Relaxed structures: Pm-3m PrCd(100) on Fm-3m ThSe(100)

5 cells of PrCd(100) on 4 of ThSe(100), with [02-1] along [011]; the film is strained by −2.6% and −2.6% in the plane and +5.1% along its normal. The learned potential PET-MAD placed the film on the substrate, for up to three pairs of terminations. DFT then relaxed up to 6 Å on each side of the interface, with the rest of the substrate held and the rest of the film rigid, and the same atoms of each slab alone.

The interface (15 Cd, 15 Pr, 16 Se and 16 Th atoms), relaxed in r2SCAN+rVV10:
62
Lattice="8.3811 0 0 0 8.3811 0 0 0 35.84" pbc="T T F"
Se 0.02 4.12 6.656
Se 4.21 4.12 6.656
Se 0.02 8.31 6.656
Se 4.21 8.31 6.656
Th 2.115 2.022 7.263
Th 6.306 2.022 7.263
Th 2.115 6.213 7.263
Th 6.306 6.213 7.263
Th 0.011 4.158 9.751
Th 4.202 4.158 9.751
Th 0.011 8.348 9.751
Th 4.202 8.348 9.751
Se 2.107 2.063 10.117
Se 6.298 2.063 10.117
Se 2.107 6.253 10.117
Se 6.298 6.253 10.117
Se 4.214 4.188 12.722
Se 8.376 4.179 12.723
Se 4.196 8.348 12.719
Se 0 8.367 12.718
Th 2.109 2.084 13.013
Th 6.284 2.074 13.133
Th 2.093 6.266 13.134
Th 6.298 6.278 13.185
Th 4.242 0.041 15.736
Th 4.141 4.24 15.74
Th 8.327 4.16 15.739
Th 0.024 8.324 15.734
Se 2.084 2.09 15.938
Se 6.283 2.1 16.245
Se 2.092 6.292 16.247
Se 6.279 6.283 16.688
Pr 6.701 0.391 18.839
Pr 2.088 2.092 18.809
Pr 5.857 3.802 18.837
Pr 0.384 5.867 18.838
Pr 3.798 6.709 18.839
Cd 4.44 1.273 20.88
Cd 8.117 2.913 20.878
Cd 2.903 4.449 20.877
Cd 6.28 6.285 20.947
Cd 1.27 8.121 20.883
Pr 7.086 0.443 22.807
Pr 5.47 3.746 22.805
Pr 0.434 5.476 22.808
Pr 3.741 7.09 22.808
Pr 2.088 2.094 23
Cd 4.602 1.256 24.832
Cd 7.954 2.933 24.832
Cd 2.926 4.609 24.832
Cd 6.278 6.285 24.832
Cd 1.25 7.961 24.832
Pr 7.113 0.408 26.907
Pr 2.084 2.085 26.907
Pr 5.436 3.761 26.907
Pr 0.408 5.437 26.907
Pr 3.76 7.113 26.907
Cd 4.6 1.248 28.874
Cd 7.953 2.924 28.874
Cd 2.924 4.601 28.874
Cd 6.277 6.277 28.874
Cd 1.248 7.953 28.874

The strained slab of Pm-3m PrCd(100) alone (15 Cd and 15 Pr atoms), relaxed in r2SCAN+rVV10:
30
Lattice="8.3811 0 0 0 8.3811 0 0 0 24" pbc="T T F"
Pr 7.111 0.417 7.261
Pr 2.082 2.093 7.261
Pr 5.435 3.77 7.261
Pr 0.406 5.446 7.261
Pr 3.759 7.122 7.261
Cd 4.597 1.255 9.088
Cd 7.949 2.932 9.088
Cd 2.92 4.608 9.088
Cd 6.273 6.284 9.088
Cd 1.244 7.96 9.088
Pr 7.111 0.417 11.071
Pr 2.082 2.093 11.071
Pr 5.435 3.769 11.071
Pr 0.406 5.446 11.071
Pr 3.759 7.122 11.071
Cd 4.597 1.256 13.052
Cd 7.949 2.932 13.052
Cd 2.921 4.609 13.052
Cd 6.273 6.285 13.052
Cd 1.244 7.961 13.052
Pr 7.108 0.408 15.127
Pr 2.079 2.084 15.127
Pr 5.431 3.761 15.127
Pr 0.403 5.437 15.127
Pr 3.755 7.113 15.127
Cd 4.595 1.248 17.093
Cd 7.948 2.924 17.093
Cd 2.919 4.6 17.093
Cd 6.271 6.277 17.093
Cd 1.243 7.953 17.093

The interface (15 Cd, 15 Pr, 16 Se and 16 Th atoms), relaxed in r2SCAN+rVV10:
62
Lattice="8.3811 0 0 0 8.3811 0 0 0 35.84" pbc="T T F"
Se 0.02 4.12 6.86
Se 4.21 4.12 6.86
Se 0.02 8.31 6.86
Se 4.21 8.31 6.86
Th 2.115 2.022 7.467
Th 6.306 2.022 7.467
Th 2.115 6.213 7.467
Th 6.306 6.213 7.467
Th 0.011 4.158 9.955
Th 4.202 4.158 9.955
Th 0.011 8.348 9.955
Th 4.202 8.348 9.955
Se 2.107 2.063 10.321
Se 6.298 2.063 10.321
Se 2.107 6.253 10.321
Se 6.298 6.253 10.321
Se 0.011 0.011 12.934
Se 0.02 4.165 12.963
Se 4.214 8.359 13.006
Se 4.198 4.198 13.052
Th 2.116 2.074 13.299
Th 6.299 2.095 13.294
Th 2.083 6.286 13.261
Th 6.327 6.279 13.266
Th 0.055 4.215 16.009
Th 0.01 8.378 15.966
Th 4.186 0.051 16.096
Th 4.258 4.129 16.223
Se 2.143 6.293 16.218
Se 6.313 6.301 16.237
Se 2.064 2.12 16.299
Se 6.369 2.058 16.287
Cd 6.955 3.708 18.893
Cd 2.479 5.412 18.938
Cd 5.41 6.755 18.932
Cd 0.95 0.005 19.035
Cd 4.037 1.874 18.969
Pr 1.308 2.829 20.578
Pr 6.637 0.912 20.694
Pr 8.178 5.992 20.84
Pr 4.685 4.325 20.98
Pr 3.306 7.852 21.028
Cd 0.64 0.218 22.821
Cd 3.994 1.893 22.914
Cd 7.351 3.499 22.865
Cd 2.25 5.184 22.92
Cd 5.754 6.89 22.934
Pr 6.517 1.02 24.821
Pr 1.488 2.696 24.821
Pr 4.841 4.372 24.821
Pr 8.193 6.049 24.821
Pr 3.165 7.725 24.821
Cd 0.652 0.18 26.96
Cd 4.005 1.856 26.96
Cd 7.357 3.532 26.96
Cd 2.328 5.208 26.96
Cd 5.681 6.884 26.96
Pr 6.516 1.014 28.893
Pr 1.488 2.69 28.893
Pr 4.84 4.366 28.893
Pr 8.193 6.043 28.893
Pr 3.164 7.719 28.893

The strained slab of Pm-3m PrCd(100) alone (15 Cd and 15 Pr atoms), relaxed in r2SCAN+rVV10:
30
Lattice="8.3811 0 0 0 8.3811 0 0 0 24" pbc="T T F"
Cd 0.691 0.201 6.986
Cd 4.044 1.877 6.986
Cd 7.396 3.553 6.986
Cd 2.368 5.229 6.986
Cd 5.72 6.906 6.986
Pr 6.558 1.038 8.948
Pr 1.529 2.715 8.948
Pr 4.881 4.391 8.948
Pr 8.234 6.067 8.948
Pr 3.205 7.743 8.948
Cd 0.691 0.203 11.022
Cd 4.043 1.879 11.022
Cd 7.395 3.555 11.022
Cd 2.367 5.231 11.022
Cd 5.719 6.908 11.022
Pr 6.555 1.04 13.024
Pr 1.527 2.717 13.024
Pr 4.879 4.393 13.024
Pr 8.232 6.069 13.024
Pr 3.203 7.745 13.024
Cd 0.691 0.2 15.162
Cd 4.043 1.876 15.162
Cd 7.395 3.553 15.162
Cd 2.367 5.229 15.162
Cd 5.719 6.905 15.162
Pr 6.555 1.034 17.096
Pr 1.526 2.71 17.096
Pr 4.878 4.387 17.096
Pr 8.231 6.063 17.096
Pr 3.202 7.739 17.096
